Relaxed structures from a DFT study of the etch step SOCl2(g) → Cl (on 1 Hf) + SOCl (on 1 Hf and 1 O) (SOCl2 breaking its S-Cl bond) on bare amorphous HfO2

They can include metastable forms and reference structures, such as a clean host or a free molecule. Learned potentials proposed many of the starting structures, and made any amorphous part.

A slab (Cl2H6Hf28O60S), relaxed in r2SCAN+rVV10 with the first 49 atoms held:
97
Lattice="11.0452 0 0 -0.3012 10.8186 0 0 0 27.5" pbc="T T F"
H 3.936 6.808 6
O 4.147 7.473 6.655
H 0.503 1.544 7.021
H 2.618 3.776 7.005
O 1.034 0.885 7.479
O 1.971 3.436 7.627
H 6.892 8.544 7.691
O 1.544 9.102 7.869
O 9.528 8.735 8.066
Hf 3.057 7.979 8.209
H 4.377 10.627 8.22
O 2.018 6.307 8.3
O 4.565 9.685 8.312
O 6.901 8.257 8.61
Hf -0.088 9.996 8.559
O 10.165 4.413 8.75
Hf 2.333 1.742 8.914
O 4.261 1.958 8.916
Hf 1.026 4.792 8.981
H 6.879 6.044 8.958
O 9.872 0.572 9.287
O 6.962 5.309 9.578
O 7.571 2.533 9.751
Hf 8.725 8.243 9.782
O 1.72 0.124 9.932
Hf 5.617 9.168 10.042
O 1.548 3.061 10.13
Hf 8.717 4.309 10.109
O 3.958 7.954 10.117
Hf 5.618 2.347 10.356
O 9.403 6.454 10.389
O 10.53 9.066 10.431
O 5.564 0.263 10.567
Hf 8.797 1.012 10.78
O 7.66 9.826 10.836
O 0.983 5.385 10.872
O 5.046 4.194 10.951
O 6.887 7.56 10.973
O 9.74 2.813 11.215
Hf 6.206 5.764 11.69
O 1.466 8.172 11.661
Hf 0.733 10.249 11.7
Hf -0.152 6.857 11.828
Hf 0.517 3.438 11.92
O 7.726 4.499 11.956
O 4.279 2.079 12.061
O 6.846 1.814 12.203
Hf 3.387 7.977 12.179
O 5.192 9.052 12.168
O 9.953 0.191 12.287
O 4.155 6.132 12.333
O 1 1.499 12.382
O 2.82 10.187 12.532
Hf 5.134 0.295 12.634
O 10.309 5.056 12.609
Hf 3.985 3.962 12.732
O 9.414 8.083 12.835
Hf 7.378 8.718 12.754
O 2.011 4.157 13.168
O 6.751 6.891 13.417
Hf 7.424 3.097 13.649
O 5.739 4.42 13.643
O 6.666 10.445 13.58
O 0.466 9.921 13.75
O 0.489 6.837 13.946
Hf 10.754 1.043 14.032
O -0.062 3.132 14.196
O 3.041 8.119 14.255
O 8.756 1.663 14.403
O 4.434 0.309 14.506
O 3.777 2.924 14.531
Hf 10.354 5.143 14.598
O 8.371 4.695 14.692
Hf 10.222 8.561 14.794
Hf 2.313 10.153 14.815
O 7.916 8.666 14.935
Hf 1.917 3.32 15.04
O 1.558 1.262 15.124
O 6.283 2.442 15.2
Hf 7.534 6.504 15.208
Hf 7.646 10.781 15.271
O 3.377 5.25 15.441
Hf 2.045 6.801 15.399
O 9.672 10.45 15.439
O 9.537 6.774 15.64
Hf 5.06 4.126 15.78
O 0.894 4.975 15.847
O 0.955 8.564 15.884
Hf 4.921 1.016 16.325
O 6.237 5.672 16.347
O 3.14 10.464 16.648
O 6.64 0.117 16.702
O 4.45 2.794 17.116
O 2.923 7.532 17.27
S 2.261 8.636 18.038
Cl 0.895 7.516 19.225
Cl 3.68 9.015 19.479

A slab (Cl2H6Hf28O60S), relaxed in r2SCAN+rVV10 with the first 49 atoms held:
97
Lattice="11.0452 0 0 -0.3012 10.8186 0 0 0 27.5" pbc="T T F"
H 3.936 6.808 6
O 4.147 7.473 6.655
H 0.503 1.544 7.021
H 2.618 3.776 7.005
O 1.034 0.885 7.479
O 1.971 3.436 7.627
H 6.892 8.544 7.691
O 1.544 9.102 7.869
O 9.528 8.735 8.066
Hf 3.057 7.979 8.209
H 4.377 10.627 8.22
O 2.018 6.307 8.3
O 4.565 9.685 8.312
O 6.901 8.257 8.61
Hf -0.088 9.996 8.559
O 10.165 4.413 8.75
Hf 2.333 1.742 8.914
O 4.261 1.958 8.916
Hf 1.026 4.792 8.981
H 6.879 6.044 8.958
O 9.872 0.572 9.287
O 6.962 5.309 9.578
O 7.571 2.533 9.751
Hf 8.725 8.243 9.782
O 1.72 0.124 9.932
Hf 5.617 9.168 10.042
O 1.548 3.061 10.13
Hf 8.717 4.309 10.109
O 3.958 7.954 10.117
Hf 5.618 2.347 10.356
O 9.403 6.454 10.389
O 10.53 9.066 10.431
O 5.564 0.263 10.567
Hf 8.797 1.012 10.78
O 7.66 9.826 10.836
O 0.983 5.385 10.872
O 5.046 4.194 10.951
O 6.887 7.56 10.973
O 9.74 2.813 11.215
Hf 6.206 5.764 11.69
O 1.466 8.172 11.661
Hf 0.733 10.249 11.7
Hf -0.152 6.857 11.828
Hf 0.517 3.438 11.92
O 7.726 4.499 11.956
O 4.279 2.079 12.061
O 6.846 1.814 12.203
Hf 3.387 7.977 12.179
O 5.192 9.052 12.168
O 9.936 0.16 12.287
O 4.132 6.118 12.346
O 0.974 1.488 12.365
O 2.832 10.197 12.494
Hf 5.113 0.275 12.625
O 10.299 5.044 12.589
Hf 3.968 3.947 12.744
Hf 7.383 8.72 12.747
O 9.418 8.072 12.854
O 2.007 4.139 13.195
O 6.753 6.898 13.414
O 6.659 10.429 13.588
Hf 7.414 3.093 13.656
O 5.717 4.448 13.658
O 0.482 9.887 13.761
O 0.503 6.831 13.883
Hf 10.721 1.012 14.008
O 10.941 3.101 14.202
O 3.072 8.157 14.25
O 8.729 1.638 14.403
O 4.445 0.351 14.498
Hf 10.351 5.118 14.565
O 3.747 3.025 14.669
O 8.37 4.694 14.683
Hf 10.262 8.564 14.801
O 7.938 8.662 14.942
Hf 2.347 10.186 14.898
O 1.518 1.2 15.052
Hf 1.837 3.217 15.12
O 6.275 2.503 15.204
Hf 7.587 6.535 15.191
Hf 2.001 6.814 15.298
Hf 7.641 10.758 15.275
O 9.681 10.436 15.445
O 9.585 6.765 15.618
O 3.491 5.493 15.726
Hf 5.097 4.284 15.792
O 0.916 5.002 15.757
O 1.03 8.465 15.927
Hf 4.943 1.12 16.305
O 6.329 5.749 16.39
O 6.61 0.132 16.674
O 3.112 10.705 16.657
O 4.67 2.944 17.247
O 2.037 2.917 17.259
S 2.834 3.499 18.372
Cl 1.222 4.333 19.511
Cl 3.205 1.924 19.628

A slab (Cl2H6Hf28O60S), relaxed in r2SCAN+rVV10 with the first 49 atoms held:
97
Lattice="11.0452 0 0 -0.3012 10.8186 0 0 0 27.5" pbc="T T F"
H 3.936 6.808 6
O 4.147 7.473 6.655
H 0.503 1.544 7.021
H 2.618 3.776 7.005
O 1.034 0.885 7.479
O 1.971 3.436 7.627
H 6.892 8.544 7.691
O 1.544 9.102 7.869
O 9.528 8.735 8.066
Hf 3.057 7.979 8.209
H 4.377 10.627 8.22
O 2.018 6.307 8.3
O 4.565 9.685 8.312
O 6.901 8.257 8.61
Hf -0.088 9.996 8.559
O 10.165 4.413 8.75
Hf 2.333 1.742 8.914
O 4.261 1.958 8.916
Hf 1.026 4.792 8.981
H 6.879 6.044 8.958
O 9.872 0.572 9.287
O 6.962 5.309 9.578
O 7.571 2.533 9.751
Hf 8.725 8.243 9.782
O 1.72 0.124 9.932
Hf 5.617 9.168 10.042
O 1.548 3.061 10.13
Hf 8.717 4.309 10.109
O 3.958 7.954 10.117
Hf 5.618 2.347 10.356
O 9.403 6.454 10.389
O 10.53 9.066 10.431
O 5.564 0.263 10.567
Hf 8.797 1.012 10.78
O 7.66 9.826 10.836
O 0.983 5.385 10.872
O 5.046 4.194 10.951
O 6.887 7.56 10.973
O 9.74 2.813 11.215
Hf 6.206 5.764 11.69
O 1.466 8.172 11.661
Hf 0.733 10.249 11.7
Hf -0.152 6.857 11.828
Hf 0.517 3.438 11.92
O 7.726 4.499 11.956
O 4.279 2.079 12.061
O 6.846 1.814 12.203
Hf 3.387 7.977 12.179
O 5.192 9.052 12.168
O 9.95 0.193 12.292
O 4.156 6.131 12.334
O 0.997 1.501 12.385
O 2.818 10.184 12.52
Hf 5.121 0.289 12.632
O 10.307 5.052 12.608
Hf 3.987 3.96 12.734
O 9.415 8.083 12.838
Hf 7.379 8.722 12.752
O 2.014 4.152 13.169
O 6.753 6.893 13.414
Hf 7.426 3.099 13.645
O 5.74 4.425 13.645
O 6.66 10.447 13.581
O 0.469 9.929 13.755
O 0.495 6.829 13.935
Hf 10.758 1.046 14.037
O -0.059 3.134 14.207
O 3.041 8.123 14.25
O 8.756 1.664 14.405
O 4.419 0.303 14.501
O 3.785 2.918 14.54
Hf 10.353 5.141 14.597
O 8.368 4.698 14.696
Hf 10.235 8.565 14.796
Hf 2.304 10.148 14.847
O 7.91 8.668 14.938
Hf 1.923 3.336 15.046
O 1.565 1.264 15.136
O 6.285 2.452 15.2
Hf 7.538 6.513 15.202
Hf 7.644 10.781 15.269
O 3.356 5.237 15.44
Hf 2.023 6.831 15.4
O 9.67 10.45 15.44
O 9.541 6.778 15.636
Hf 5.055 4.153 15.779
O 0.887 4.989 15.855
O 0.961 8.549 15.874
Hf 4.926 1.055 16.296
O 6.225 5.708 16.345
O 6.623 0.118 16.694
O 3.169 10.469 16.668
O 4.461 2.82 17.121
O 3.151 7.558 17.155
S 3.515 8.581 18.156
Cl 1.784 9.158 19.079
Cl 4.23 7.331 19.717
